Relaxed structures: Fd-3m LiZn(110) on Pnma MoGe2(001)

4 cells of LiZn(110) on 5 of MoGe2(001), with [001] along [100]; the film is strained by +4.2% and +0.4% in the plane and −2.0% along its normal. The learned potential PET-MAD placed the film on the substrate, for up to three pairs of terminations. DFT then relaxed up to 6 Å on each side of the interface, with the rest of the substrate held and the rest of the film rigid, and the same atoms of each slab alone.

The interface (60 Ge, 48 Li, 30 Mo and 48 Zn atoms), relaxed in r2SCAN+rVV10:
186
Lattice="0 6.3339 0 -17.2563 0 0 0 0 38.4" pbc="T T F"
Ge -16.386 5.465 7.013
Ge -12.935 5.465 7.013
Ge -9.483 5.465 7.013
Ge -6.032 5.465 7.013
Ge -2.581 5.465 7.013
Ge -14.659 0.849 7.766
Ge -11.208 0.849 7.766
Ge -7.757 0.849 7.766
Ge -4.306 0.849 7.766
Ge -0.854 0.849 7.766
Ge -16.392 2.874 8.803
Ge -12.941 2.874 8.803
Ge -9.49 2.874 8.803
Ge -6.039 2.874 8.803
Ge -2.587 2.874 8.803
Mo -14.666 4.802 9.024
Mo -11.215 4.802 9.024
Mo -7.764 4.802 9.024
Mo -4.312 4.802 9.024
Mo -0.861 4.802 9.024
Mo -14.666 1.595 10.314
Mo -11.215 1.595 10.314
Mo -7.764 1.595 10.314
Mo -4.312 1.595 10.314
Mo -0.861 1.595 10.314
Ge -16.39 5.929 10.645
Ge -12.939 5.929 10.645
Ge -9.488 5.929 10.645
Ge -6.037 5.929 10.645
Ge -2.585 5.929 10.645
Ge -14.666 4.038 11.462
Ge -11.215 4.038 11.462
Ge -7.764 4.038 11.462
Ge -4.312 4.038 11.462
Ge -0.861 4.038 11.462
Ge -16.392 2.313 12.156
Ge -12.941 2.313 12.156
Ge -9.489 2.313 12.156
Ge -6.038 2.313 12.156
Ge -2.587 2.313 12.156
Ge -14.668 0.401 12.938
Ge -11.217 0.401 12.938
Ge -7.765 0.401 12.938
Ge -4.314 0.401 12.938
Ge -0.863 0.401 12.938
Mo -16.393 4.752 13.279
Mo -12.942 4.752 13.279
Mo -9.491 4.752 13.279
Mo -6.04 4.752 13.279
Mo -2.588 4.752 13.279
Mo -16.399 1.584 14.606
Mo -12.94 1.587 14.619
Mo -9.487 1.588 14.636
Mo -6.042 1.585 14.63
Mo -2.586 1.578 14.611
Ge -14.666 3.572 14.944
Ge -0.865 3.567 14.934
Ge -11.212 3.575 14.967
Ge -7.766 3.574 14.972
Ge -4.317 3.568 14.953
Ge -16.402 5.461 15.732
Ge -2.585 5.452 15.744
Ge -12.938 5.457 15.751
Ge -9.486 5.463 15.773
Ge -6.044 5.455 15.768
Ge -14.672 0.839 16.397
Ge -4.31 0.846 16.417
Ge -0.863 0.837 16.411
Ge -11.219 0.869 16.441
Ge -7.761 0.873 16.461
Ge -16.41 2.762 17.138
Ge -12.985 2.74 17.194
Ge -6.016 2.745 17.242
Ge -2.545 2.742 17.166
Ge -9.493 2.749 17.255
Mo -14.715 4.738 17.543
Mo -4.276 4.723 17.572
Mo -0.847 4.731 17.555
Mo -11.233 4.751 17.594
Mo -7.755 4.758 17.619
Mo -14.785 1.57 18.798
Mo -4.215 1.576 18.82
Mo -0.819 1.631 18.823
Mo -11.284 1.613 18.867
Mo -7.73 1.627 18.903
Ge -13 6.081 18.948
Ge -2.532 6.023 19.003
Ge -9.502 6.128 19.006
Ge -5.999 6.096 19.006
Ge -16.428 6.024 19.107
Li -13.195 3.614 19.569
Li -5.79 3.649 19.707
Li -9.553 3.676 19.684
Zn -16.328 3.506 19.807
Zn -2.721 3.539 19.827
Li -0.88 5.173 20.806
Li -14.679 5.298 20.782
Li -11.319 5.647 20.82
Li -4.192 5.561 20.835
Li -7.721 5.699 20.897
Zn -2.266 1.245 20.979
Zn -13.321 1.257 20.959
Zn -9.589 1.343 21.045
Zn -5.738 1.325 21.024
Zn -11.534 3.011 21.161
Zn -7.668 3.021 21.188
Li -16.323 1.159 21.463
Li -14.248 3.01 22.704
Li -1.064 2.978 22.661
Li -5.429 3.293 22.803
Zn -16.316 4.848 22.931
Zn -1.23 0.073 23.048
Li -7.63 1.332 23.044
Li -3.573 1.475 23.05
Li -9.738 3.225 23.02
Zn -9.721 6.058 23.035
Li -11.783 1.32 23.066
Zn -12.018 4.65 23.077
Zn -3.189 4.742 23.085
Zn -5.529 6.105 23.071
Zn -14.088 6.315 23.053
Zn -7.605 4.631 23.211
Zn -16.276 2.978 24.822
Li -16.274 0.155 24.915
Zn -5.489 1.557 25.03
Li -14.19 4.605 25.035
Li -1.095 4.621 25.012
Zn -9.807 1.492 25.066
Zn -14.052 1.569 25.076
Zn -1.239 1.595 25.079
Zn -7.659 3.013 25.11
Zn -11.953 3.065 25.071
Zn -3.33 3.102 25.061
Li -5.499 4.604 25.17
Li -9.789 4.655 25.207
Li -11.982 6.209 25.175
Li -7.628 6.253 25.206
Li -3.338 6.263 25.189
Li -16.277 1.554 27.171
Li -11.963 1.554 27.171
Li -7.649 1.554 27.171
Li -3.335 1.554 27.171
Li -14.12 3.04 27.168
Li -9.806 3.04 27.168
Li -5.492 3.04 27.168
Li -1.178 3.04 27.168
Zn -16.277 4.636 27.207
Zn -11.963 4.636 27.207
Zn -7.649 4.636 27.207
Zn -3.335 4.636 27.207
Zn -14.122 6.292 27.206
Zn -9.808 6.292 27.206
Zn -5.494 6.292 27.206
Zn -1.18 6.292 27.206
Li -16.278 0.018 29.139
Li -11.964 0.018 29.139
Li -7.65 0.018 29.139
Li -3.336 0.018 29.139
Li -14.12 4.577 29.135
Li -9.806 4.577 29.135
Li -5.492 4.577 29.135
Li -1.178 4.577 29.135
Zn -14.123 1.556 29.347
Zn -9.809 1.556 29.347
Zn -5.495 1.556 29.347
Zn -1.181 1.556 29.347
Zn -16.279 3.042 29.346
Zn -11.965 3.042 29.346
Zn -7.651 3.042 29.346
Zn -3.337 3.042 29.346
Zn -16.278 4.816 31.156
Zn -11.964 4.816 31.156
Zn -7.65 4.816 31.156
Zn -3.336 4.816 31.156
Zn -14.12 6.112 31.152
Zn -9.806 6.112 31.152
Zn -5.492 6.112 31.152
Zn -1.178 6.112 31.152
Li -16.278 1.339 31.474
Li -11.964 1.339 31.474
Li -7.65 1.339 31.474
Li -3.336 1.339 31.474
Li -14.12 3.258 31.468
Li -9.806 3.258 31.468
Li -5.492 3.258 31.468
Li -1.177 3.258 31.468

The strained slab of Fd-3m LiZn(110) alone (48 Li and 48 Zn atoms), relaxed in r2SCAN+rVV10:
96
Lattice="0 6.3339 0 -17.2563 0 0 0 0 24" pbc="T T F"
Li -16.279 0.078 6.647
Li -11.964 0.079 6.644
Li -7.651 0.078 6.646
Li -3.336 0.08 6.644
Li -14.121 4.494 6.642
Li -9.807 4.494 6.642
Li -5.493 4.494 6.641
Li -1.18 4.492 6.641
Zn -14.122 1.624 6.983
Zn -9.808 1.624 6.984
Zn -5.494 1.623 6.983
Zn -1.179 1.625 6.984
Zn -16.278 2.948 6.987
Zn -11.965 2.948 6.986
Zn -7.65 2.948 6.986
Zn -3.337 2.947 6.986
Zn -16.28 4.738 8.779
Zn -11.966 4.739 8.777
Zn -7.652 4.738 8.779
Zn -3.337 4.739 8.776
Zn -14.124 6.168 8.776
Zn -9.809 6.168 8.776
Zn -5.495 6.168 8.776
Zn -1.18 6.167 8.775
Li -16.281 1.373 9
Li -11.966 1.372 8.999
Li -7.651 1.373 8.999
Li -3.337 1.372 9.001
Li -14.123 3.198 8.996
Li -9.81 3.199 8.997
Li -5.493 3.198 8.995
Li -1.182 3.2 8.997
Zn -14.124 1.455 10.907
Zn -9.811 1.455 10.907
Zn -5.497 1.456 10.907
Zn -1.183 1.454 10.907
Zn -16.282 3.118 10.908
Zn -11.967 3.118 10.907
Zn -7.654 3.117 10.908
Zn -3.34 3.119 10.907
Li -14.124 4.719 11.012
Li -9.81 4.719 11.012
Li -5.502 4.718 11.012
Li -1.183 4.72 11.012
Li -16.281 6.187 11.014
Li -11.967 6.187 11.014
Li -7.655 6.189 11.014
Li -3.343 6.184 11.013
Li -16.283 1.543 13.016
Li -11.969 1.543 13.016
Li -7.655 1.543 13.016
Li -3.341 1.543 13.016
Li -14.126 3.029 13.014
Li -9.812 3.029 13.014
Li -5.498 3.029 13.014
Li -1.184 3.029 13.014
Zn -16.283 4.625 13.052
Zn -11.969 4.625 13.052
Zn -7.655 4.625 13.052
Zn -3.341 4.625 13.052
Zn -14.128 6.281 13.052
Zn -9.814 6.281 13.052
Zn -5.5 6.281 13.052
Zn -1.186 6.281 13.052
Li -16.284 0.007 14.985
Li -11.969 0.007 14.985
Li -7.655 0.007 14.985
Li -3.341 0.007 14.985
Li -14.126 4.566 14.98
Li -9.812 4.566 14.98
Li -5.498 4.566 14.98
Li -1.184 4.566 14.98
Zn -14.129 1.545 15.193
Zn -9.815 1.545 15.193
Zn -5.501 1.545 15.193
Zn -1.186 1.545 15.193
Zn -16.285 3.031 15.192
Zn -11.971 3.031 15.192
Zn -7.657 3.031 15.192
Zn -3.343 3.031 15.192
Zn -16.284 4.805 17.001
Zn -11.97 4.805 17.001
Zn -7.656 4.805 17.001
Zn -3.342 4.805 17.001
Zn -14.126 6.101 16.998
Zn -9.812 6.101 16.998
Zn -5.497 6.101 16.998
Zn -1.183 6.101 16.998
Li -16.284 1.328 17.319
Li -11.97 1.328 17.319
Li -7.656 1.328 17.319
Li -3.342 1.328 17.319
Li -14.125 3.247 17.314
Li -9.811 3.247 17.314
Li -5.497 3.247 17.314
Li -1.183 3.247 17.314

The interface (60 Ge, 48 Li, 30 Mo and 48 Zn atoms), relaxed in r2SCAN+rVV10:
186
Lattice="0 6.3339 0 -17.2563 0 0 0 0 38.4" pbc="T T F"
Ge -16.391 2.786 7.052
Ge -12.939 2.786 7.052
Ge -9.488 2.786 7.052
Ge -6.037 2.786 7.052
Ge -2.586 2.786 7.052
Mo -14.667 4.567 7.222
Mo -11.215 4.567 7.222
Mo -7.764 4.567 7.222
Mo -4.313 4.567 7.222
Mo -0.862 4.567 7.222
Ge -16.39 6.027 8.412
Ge -12.939 6.027 8.412
Ge -9.488 6.027 8.412
Ge -6.037 6.027 8.412
Ge -2.585 6.027 8.412
Mo -14.668 1.639 8.576
Mo -11.217 1.639 8.576
Mo -7.766 1.639 8.576
Mo -4.314 1.639 8.576
Mo -0.863 1.639 8.576
Ge -14.667 4.159 9.678
Ge -11.216 4.159 9.678
Ge -7.764 4.159 9.678
Ge -4.313 4.159 9.678
Ge -0.862 4.159 9.678
Ge -16.393 2.371 10.398
Ge -12.942 2.371 10.398
Ge -9.49 2.371 10.398
Ge -6.039 2.371 10.398
Ge -2.588 2.371 10.398
Ge -14.668 0.433 11.117
Ge -11.217 0.433 11.117
Ge -7.766 0.433 11.117
Ge -4.314 0.433 11.117
Ge -0.863 0.433 11.117
Mo -16.394 4.759 11.562
Mo -12.943 4.759 11.562
Mo -9.492 4.759 11.562
Mo -6.04 4.759 11.562
Mo -2.589 4.759 11.562
Mo -16.393 1.585 12.873
Mo -12.942 1.585 12.873
Mo -9.491 1.585 12.873
Mo -6.04 1.585 12.873
Mo -2.588 1.585 12.873
Ge -14.668 3.568 13.213
Ge -11.217 3.568 13.213
Ge -7.765 3.568 13.213
Ge -4.314 3.568 13.213
Ge -0.863 3.568 13.213
Ge -16.391 5.469 14.014
Ge -12.944 5.47 14.013
Ge -9.495 5.473 14.003
Ge -6.04 5.474 13.992
Ge -2.585 5.473 14.004
Ge -14.667 0.86 14.677
Ge -11.211 0.853 14.676
Ge -7.767 0.851 14.656
Ge -4.313 0.851 14.656
Ge -0.868 0.853 14.677
Ge -16.409 2.776 15.435
Ge -12.925 2.777 15.434
Ge -9.476 2.778 15.419
Ge -6.041 2.771 15.423
Ge -2.603 2.777 15.42
Mo -11.21 4.735 15.843
Mo -7.761 4.74 15.82
Mo -4.319 4.739 15.822
Mo -0.869 4.733 15.846
Mo -14.667 4.73 15.871
Mo -7.756 1.637 17.086
Mo -4.324 1.639 17.087
Mo -14.667 1.667 17.113
Mo -11.172 1.662 17.119
Mo -0.907 1.657 17.121
Ge -16.406 6.046 17.3
Ge -12.926 6.05 17.299
Ge -6.04 6.011 17.284
Ge -9.467 5.983 17.367
Ge -2.613 5.984 17.363
Ge -11.198 4.035 18.45
Ge -7.652 4.02 18.385
Ge -4.424 4.02 18.387
Ge -14.669 3.976 18.483
Ge -0.876 4.022 18.451
Ge -6.042 1.675 19.046
Ge -16.431 1.887 19.024
Ge -12.901 1.902 19.024
Ge -9.394 2.12 18.988
Ge -2.687 2.102 18.994
Li -14.656 0.041 19.737
Li -1.191 0.043 19.717
Li -10.906 0.067 19.688
Li -6.059 5.402 20.241
Li -16.569 4.53 20.599
Li -12.733 4.52 20.61
Li -8.828 4.599 20.564
Li -3.316 4.568 20.607
Zn -8.111 1.03 20.867
Zn -3.976 1.018 20.864
Zn -14.659 2.7 21.063
Zn -10.623 2.744 21.09
Zn -1.419 2.779 21.065
Zn -6.029 2.903 21.14
Zn -16.683 1.104 21.308
Zn -12.636 1.103 21.309
Li -10.386 0.954 22.883
Li -6.036 1.001 22.869
Li -1.677 0.975 22.869
Li -8.184 2.849 22.912
Li -3.881 2.834 22.921
Zn -8.169 5.846 22.915
Zn -3.892 5.861 22.93
Zn -14.661 4.408 22.99
Zn -10.324 4.422 22.985
Zn -6.026 4.425 23.044
Zn -1.745 4.426 22.984
Li -14.661 1.037 23.053
Li -16.846 2.935 23.061
Li -12.474 2.929 23.065
Zn -16.813 5.782 23.091
Zn -12.512 5.78 23.095
Zn -16.791 1.192 25.048
Zn -8.203 1.169 25.017
Zn -3.86 1.171 25.023
Zn -10.331 2.708 25.024
Zn -6.032 2.707 25.022
Zn -1.731 2.71 25.025
Zn -12.528 1.189 25.05
Zn -14.66 2.761 25.098
Li -8.171 4.348 25.098
Li -3.891 4.346 25.099
Li -10.362 5.929 25.125
Li -1.702 5.935 25.119
Li -6.031 5.958 25.112
Li -16.848 4.317 25.195
Li -12.472 4.314 25.197
Li -14.661 5.877 25.17
Li -14.659 1.209 27.17
Li -10.345 1.209 27.17
Li -6.031 1.209 27.17
Li -1.717 1.209 27.17
Li -16.816 2.695 27.168
Li -12.502 2.695 27.168
Li -8.188 2.695 27.168
Li -3.874 2.695 27.168
Zn -14.659 4.291 27.206
Zn -10.345 4.291 27.206
Zn -6.031 4.291 27.206
Zn -1.717 4.291 27.206
Zn -16.818 5.947 27.206
Zn -12.504 5.947 27.206
Zn -8.19 5.947 27.206
Zn -3.876 5.947 27.206
Li -16.816 4.232 29.134
Li -12.502 4.232 29.134
Li -8.188 4.232 29.134
Li -3.874 4.232 29.134
Li -14.659 6.006 29.139
Li -10.345 6.006 29.139
Li -6.031 6.006 29.139
Li -1.717 6.006 29.139
Zn -16.819 1.211 29.346
Zn -12.505 1.211 29.346
Zn -8.191 1.211 29.346
Zn -3.877 1.211 29.346
Zn -14.661 2.696 29.346
Zn -10.347 2.696 29.346
Zn -6.033 2.696 29.346
Zn -1.719 2.696 29.346
Zn -14.66 4.471 31.155
Zn -10.346 4.471 31.155
Zn -6.032 4.471 31.155
Zn -1.718 4.471 31.155
Zn -16.816 5.767 31.152
Zn -12.502 5.767 31.152
Zn -8.188 5.767 31.152
Zn -3.873 5.767 31.152
Li -14.66 0.994 31.473
Li -10.346 0.994 31.473
Li -6.032 0.994 31.473
Li -1.718 0.994 31.473
Li -16.815 2.913 31.468
Li -12.501 2.913 31.468
Li -8.187 2.913 31.468
Li -3.873 2.913 31.468
